Relaxed structures from a DFT study of CC(CF3)O adsorbed on Ir(211)

They can include metastable forms and reference structures, such as a clean host or a free molecule. Learned potentials proposed many of the starting structures, and made any amorphous part.

A slab (C3F3Ir72O), relaxed in rev-vdW-DF2 with the first 36 atoms held:
79
Lattice="10.5678 0 0 -2.1136 10.3543 0 0 0 25" pbc="T T F"
Ir 9.511 0.863 6
Ir 7.397 2.589 6
Ir 5.284 4.314 6
Ir 3.17 6.04 6
Ir 1.057 7.766 6
Ir -1.057 9.492 6
Ir 3.523 0 6.788
Ir 1.409 1.726 6.788
Ir -0.705 3.451 6.788
Ir 7.75 5.177 6.788
Ir 5.636 6.903 6.788
Ir 3.523 8.629 6.788
Ir 5.988 0.863 7.575
Ir 3.875 2.589 7.575
Ir 1.761 4.314 7.575
Ir -0.352 6.04 7.575
Ir 8.102 7.766 7.575
Ir 5.988 9.492 7.575
Ir 0 0 8.363
Ir 8.454 1.726 8.363
Ir 6.341 3.451 8.363
Ir 4.227 5.177 8.363
Ir 2.114 6.903 8.363
Ir 0 8.629 8.363
Ir 2.466 0.863 9.151
Ir 0.352 2.589 9.151
Ir 8.806 4.314 9.151
Ir 6.693 6.04 9.151
Ir 4.579 7.766 9.151
Ir 2.466 9.492 9.151
Ir 7.045 0 9.938
Ir 4.932 1.726 9.938
Ir 2.818 3.451 9.938
Ir 0.705 5.177 9.938
Ir -1.409 6.903 9.938
Ir 7.045 8.629 9.938
Ir 9.501 0.851 10.717
Ir 7.39 2.569 10.707
Ir 5.276 4.292 10.709
Ir 3.15 6.028 10.709
Ir 1.039 7.754 10.707
Ir -1.067 9.479 10.717
Ir 1.387 1.699 11.454
Ir 9.847 3.429 11.461
Ir 7.72 5.156 11.471
Ir 5.62 6.883 11.45
Ir 3.508 8.595 11.471
Ir 1.39 10.333 11.461
Ir 5.996 0.872 12.249
Ir -0.345 6.049 12.249
Ir 3.87 2.596 12.268
Ir 1.77 4.311 12.268
Ir 8.096 7.774 12.253
Ir 5.997 9.487 12.253
Ir 8.464 1.721 13.149
Ir 6.368 3.413 13.118
Ir 4.198 5.142 13.091
Ir 2.071 6.922 13.118
Ir -0.007 8.637 13.149
Ir 0.001 0.001 13.159
Ir 2.456 0.871 13.785
Ir 0.362 2.581 13.785
Ir 8.791 4.298 13.779
Ir 2.453 9.473 13.779
Ir 6.71 6.012 13.88
Ir 4.549 7.777 13.88
Ir 4.897 1.634 14.498
Ir 0.622 5.124 14.498
Ir 9.117 6.832 14.496
Ir 7.031 8.611 14.512
Ir 4.871 10.299 14.496
Ir 2.795 3.423 14.577
C 4.883 5.981 14.805
C 4.453 5.45 16.052
O 3.646 4.462 16.156
F 5.754 7.056 17.258
C 4.918 6.008 17.402
F 5.564 5.051 18.104
F 3.856 6.415 18.13

A slab (C3F3Ir72O), relaxed in rev-vdW-DF2 with the first 36 atoms held:
79
Lattice="10.5678 0 0 -2.1136 10.3543 0 0 0 25" pbc="T T F"
Ir 9.511 0.863 6
Ir 7.397 2.589 6
Ir 5.284 4.314 6
Ir 3.17 6.04 6
Ir 1.057 7.766 6
Ir -1.057 9.492 6
Ir 3.523 0 6.788
Ir 1.409 1.726 6.788
Ir -0.705 3.451 6.788
Ir 7.75 5.177 6.788
Ir 5.636 6.903 6.788
Ir 3.523 8.629 6.788
Ir 5.988 0.863 7.575
Ir 3.875 2.589 7.575
Ir 1.761 4.314 7.575
Ir -0.352 6.04 7.575
Ir 8.102 7.766 7.575
Ir 5.988 9.492 7.575
Ir 0 0 8.363
Ir 8.454 1.726 8.363
Ir 6.341 3.451 8.363
Ir 4.227 5.177 8.363
Ir 2.114 6.903 8.363
Ir 0 8.629 8.363
Ir 2.466 0.863 9.151
Ir 0.352 2.589 9.151
Ir 8.806 4.314 9.151
Ir 6.693 6.04 9.151
Ir 4.579 7.766 9.151
Ir 2.466 9.492 9.151
Ir 7.045 0 9.938
Ir 4.932 1.726 9.938
Ir 2.818 3.451 9.938
Ir 0.705 5.177 9.938
Ir -1.409 6.903 9.938
Ir 7.045 8.629 9.938
Ir 9.498 0.843 10.716
Ir 7.385 2.574 10.717
Ir 5.27 4.298 10.709
Ir 3.159 6.024 10.717
Ir 1.04 7.749 10.716
Ir -1.071 9.473 10.713
Ir 9.85 3.425 11.45
Ir 1.383 1.695 11.46
Ir 7.719 5.148 11.48
Ir 5.614 6.866 11.48
Ir 3.5 8.61 11.45
Ir 1.385 10.323 11.46
Ir 3.862 2.573 12.212
Ir 5.987 0.869 12.252
Ir 1.767 4.314 12.252
Ir -0.345 6.042 12.25
Ir 8.096 7.758 12.264
Ir 5.989 9.499 12.25
Ir 0.003 0.005 13.143
Ir 8.44 1.731 13.135
Ir 2.122 6.89 13.134
Ir 0.005 8.633 13.142
Ir 6.343 3.467 13.166
Ir 4.243 5.182 13.168
Ir 2.45 0.843 13.779
Ir 0.323 2.568 13.775
Ir 8.834 4.297 13.782
Ir 4.557 7.789 13.783
Ir 2.452 9.459 13.775
Ir 6.724 6.079 13.861
Ir 4.878 1.672 14.512
Ir 2.776 3.388 14.511
Ir 0.662 5.098 14.496
Ir 9.163 6.85 14.501
Ir 6.992 8.622 14.501
Ir 4.863 10.297 14.496
C 4.851 3.784 14.782
O 6.208 5.44 15.836
C 5.409 4.468 15.921
C 5.043 4.029 17.356
F 5.398 2.738 17.563
F 3.706 4.127 17.553
F 5.659 4.786 18.272

A slab (C3F3Ir72O), relaxed in rev-vdW-DF2 with the first 36 atoms held:
79
Lattice="10.5678 0 0 -2.1136 10.3543 0 0 0 25" pbc="T T F"
Ir 9.511 0.863 6
Ir 7.397 2.589 6
Ir 5.284 4.314 6
Ir 3.17 6.04 6
Ir 1.057 7.766 6
Ir -1.057 9.492 6
Ir 3.523 0 6.788
Ir 1.409 1.726 6.788
Ir -0.705 3.451 6.788
Ir 7.75 5.177 6.788
Ir 5.636 6.903 6.788
Ir 3.523 8.629 6.788
Ir 5.988 0.863 7.575
Ir 3.875 2.589 7.575
Ir 1.761 4.314 7.575
Ir -0.352 6.04 7.575
Ir 8.102 7.766 7.575
Ir 5.988 9.492 7.575
Ir 0 0 8.363
Ir 8.454 1.726 8.363
Ir 6.341 3.451 8.363
Ir 4.227 5.177 8.363
Ir 2.114 6.903 8.363
Ir 0 8.629 8.363
Ir 2.466 0.863 9.151
Ir 0.352 2.589 9.151
Ir 8.806 4.314 9.151
Ir 6.693 6.04 9.151
Ir 4.579 7.766 9.151
Ir 2.466 9.492 9.151
Ir 7.045 0 9.938
Ir 4.932 1.726 9.938
Ir 2.818 3.451 9.938
Ir 0.705 5.177 9.938
Ir -1.409 6.903 9.938
Ir 7.045 8.629 9.938
Ir 9.503 0.859 10.705
Ir 7.383 2.569 10.719
Ir 5.274 4.288 10.701
Ir 3.156 6.025 10.707
Ir 1.028 7.761 10.683
Ir -1.079 9.482 10.714
Ir 1.391 1.705 11.454
Ir 9.843 3.432 11.458
Ir 7.731 5.152 11.458
Ir 5.605 6.873 11.475
Ir 3.51 8.6 11.464
Ir 1.385 10.335 11.453
Ir 1.759 4.3 12.245
Ir 6.001 9.505 12.249
Ir 5.998 0.868 12.254
Ir 3.873 2.62 12.284
Ir -0.332 6.043 12.262
Ir 8.097 7.777 12.257
Ir 10.564 0.004 13.146
Ir 6.33 3.464 13.129
Ir 2.076 6.944 13.118
Ir -0.006 8.633 13.116
Ir 8.456 1.735 13.151
Ir 4.227 5.15 13.235
Ir 2.458 0.846 13.776
Ir 0.33 2.571 13.783
Ir 8.801 4.309 13.785
Ir 6.733 6.018 13.793
Ir 2.435 9.519 13.778
Ir 4.55 7.759 13.915
Ir 4.899 1.64 14.504
Ir 0.684 5.15 14.536
Ir 9.111 6.848 14.503
Ir 6.982 8.547 14.498
Ir 4.862 10.29 14.498
Ir 2.759 3.308 14.57
C 3.294 6.318 14.62
C 2.508 5.727 15.74
O 2.93 4.501 16.172
F 1.717 7.844 16.542
C 2.163 6.628 16.933
F 1.212 6.061 17.706
F 3.259 6.824 17.704

A slab (C3F3Ir72O), relaxed in rev-vdW-DF2 with the first 36 atoms held:
79
Lattice="10.5678 0 0 -2.1136 10.3543 0 0 0 25" pbc="T T F"
Ir 9.511 0.863 6
Ir 7.397 2.589 6
Ir 5.284 4.314 6
Ir 3.17 6.04 6
Ir 1.057 7.766 6
Ir -1.057 9.492 6
Ir 3.523 0 6.788
Ir 1.409 1.726 6.788
Ir -0.705 3.451 6.788
Ir 7.75 5.177 6.788
Ir 5.636 6.903 6.788
Ir 3.523 8.629 6.788
Ir 5.988 0.863 7.575
Ir 3.875 2.589 7.575
Ir 1.761 4.314 7.575
Ir -0.352 6.04 7.575
Ir 8.102 7.766 7.575
Ir 5.988 9.492 7.575
Ir 0 0 8.363
Ir 8.454 1.726 8.363
Ir 6.341 3.451 8.363
Ir 4.227 5.177 8.363
Ir 2.114 6.903 8.363
Ir 0 8.629 8.363
Ir 2.466 0.863 9.151
Ir 0.352 2.589 9.151
Ir 8.806 4.314 9.151
Ir 6.693 6.04 9.151
Ir 4.579 7.766 9.151
Ir 2.466 9.492 9.151
Ir 7.045 0 9.938
Ir 4.932 1.726 9.938
Ir 2.818 3.451 9.938
Ir 0.705 5.177 9.938
Ir -1.409 6.903 9.938
Ir 7.045 8.629 9.938
Ir 9.496 0.845 10.713
Ir 7.384 2.569 10.716
Ir 5.271 4.299 10.717
Ir 3.157 6.023 10.709
Ir 1.045 7.75 10.717
Ir -1.073 9.475 10.716
Ir 7.736 5.151 11.45
Ir 1.386 10.336 11.45
Ir 1.384 1.694 11.46
Ir 9.837 3.421 11.46
Ir 5.605 6.874 11.48
Ir 3.5 8.592 11.48
Ir 1.749 4.299 12.211
Ir 5.989 0.871 12.25
Ir 3.873 2.594 12.252
Ir -0.347 6.04 12.251
Ir 8.109 7.768 12.25
Ir 5.982 9.484 12.264
Ir 0.004 0.004 13.143
Ir 8.457 1.731 13.142
Ir 6.327 3.456 13.135
Ir 0.008 8.616 13.135
Ir 4.229 5.193 13.166
Ir 2.129 6.907 13.167
Ir 2.451 0.83 13.775
Ir 0.336 2.569 13.778
Ir 8.777 4.294 13.775
Ir 6.72 6.023 13.782
Ir 2.444 9.514 13.782
Ir 4.611 7.804 13.861
Ir 4.863 1.668 14.496
Ir 2.766 3.397 14.511
Ir 0.661 5.113 14.511
Ir 9.116 6.824 14.496
Ir 7.049 8.575 14.501
Ir 4.879 10.347 14.501
C 2.735 5.509 14.782
O 4.091 7.166 15.835
C 3.294 6.192 15.92
C 2.915 5.767 17.356
F 3.135 4.444 17.542
F 1.599 6.003 17.578
F 3.623 6.442 18.27

A slab (C3F3Ir72O), relaxed in rev-vdW-DF2 with the first 36 atoms held:
79
Lattice="10.5678 0 0 -2.1136 10.3543 0 0 0 25" pbc="T T F"
Ir 9.511 0.863 6
Ir 7.397 2.589 6
Ir 5.284 4.314 6
Ir 3.17 6.04 6
Ir 1.057 7.766 6
Ir -1.057 9.492 6
Ir 3.523 0 6.788
Ir 1.409 1.726 6.788
Ir -0.705 3.451 6.788
Ir 7.75 5.177 6.788
Ir 5.636 6.903 6.788
Ir 3.523 8.629 6.788
Ir 5.988 0.863 7.575
Ir 3.875 2.589 7.575
Ir 1.761 4.314 7.575
Ir -0.352 6.04 7.575
Ir 8.102 7.766 7.575
Ir 5.988 9.492 7.575
Ir 0 0 8.363
Ir 8.454 1.726 8.363
Ir 6.341 3.451 8.363
Ir 4.227 5.177 8.363
Ir 2.114 6.903 8.363
Ir 0 8.629 8.363
Ir 2.466 0.863 9.151
Ir 0.352 2.589 9.151
Ir 8.806 4.314 9.151
Ir 6.693 6.04 9.151
Ir 4.579 7.766 9.151
Ir 2.466 9.492 9.151
Ir 7.045 0 9.938
Ir 4.932 1.726 9.938
Ir 2.818 3.451 9.938
Ir 0.705 5.177 9.938
Ir -1.409 6.903 9.938
Ir 7.045 8.629 9.938
Ir 9.501 0.851 10.717
Ir 7.39 2.569 10.707
Ir 5.276 4.292 10.71
Ir 3.15 6.028 10.709
Ir 1.039 7.754 10.707
Ir -1.067 9.479 10.717
Ir 1.387 1.698 11.454
Ir 9.846 3.429 11.461
Ir 7.72 5.156 11.47
Ir 5.62 6.884 11.45
Ir 3.507 8.595 11.47
Ir 1.39 10.333 11.461
Ir 5.996 0.872 12.249
Ir -0.345 6.049 12.249
Ir 3.869 2.596 12.267
Ir 1.77 4.31 12.268
Ir 8.096 7.773 12.253
Ir 5.997 9.487 12.252
Ir 8.463 1.721 13.149
Ir 6.368 3.413 13.117
Ir 4.198 5.142 13.091
Ir 2.071 6.922 13.118
Ir -0.007 8.637 13.149
Ir 0 0.001 13.159
Ir 2.456 0.871 13.785
Ir 0.361 2.58 13.785
Ir 8.791 4.298 13.779
Ir 2.453 9.473 13.779
Ir 6.71 6.012 13.879
Ir 4.548 7.776 13.88
Ir 4.896 1.633 14.498
Ir 0.622 5.124 14.498
Ir 9.116 6.831 14.497
Ir 7.031 8.611 14.512
Ir 4.87 10.298 14.496
Ir 2.795 3.423 14.576
C 4.884 5.98 14.805
C 4.461 5.442 16.052
O 3.653 4.456 16.157
F 5.662 7.119 17.265
C 4.974 5.967 17.399
F 5.795 5.052 17.966
F 3.947 6.186 18.244
